Relaxed surfaces of TiHf3Te2 (P4mm)

Miller indices refer to the conventional cell with roughly a = 3.7 Å, c = 10.4 Å. A slab's termination, or an adsorbate's site, needn't be the most stable one. Unless it was free, the lattice is the bulk crystal's, which may come from another functional.

A (001) slab (6 Hf, 4 Te and 2 Ti atoms), relaxed in r2SCAN+D4 with the first 4 atoms held:
12
Lattice="3.7285 0 0 0 3.7285 0 0 0 32.6733" pbc="T T F"
Hf 1.864 1.864 13.514
Te 0 0 14.793
Te 1.864 1.864 17.881
Hf 0 0 19.206
Te 1.864 1.864 7.49
Hf 0 0 8.828
Hf 1.864 1.864 10.563
Ti 0 0 11.792
Hf 1.864 1.864 20.947
Ti 0 0 22.179
Hf 1.864 1.864 23.89
Te 0 0 25.189
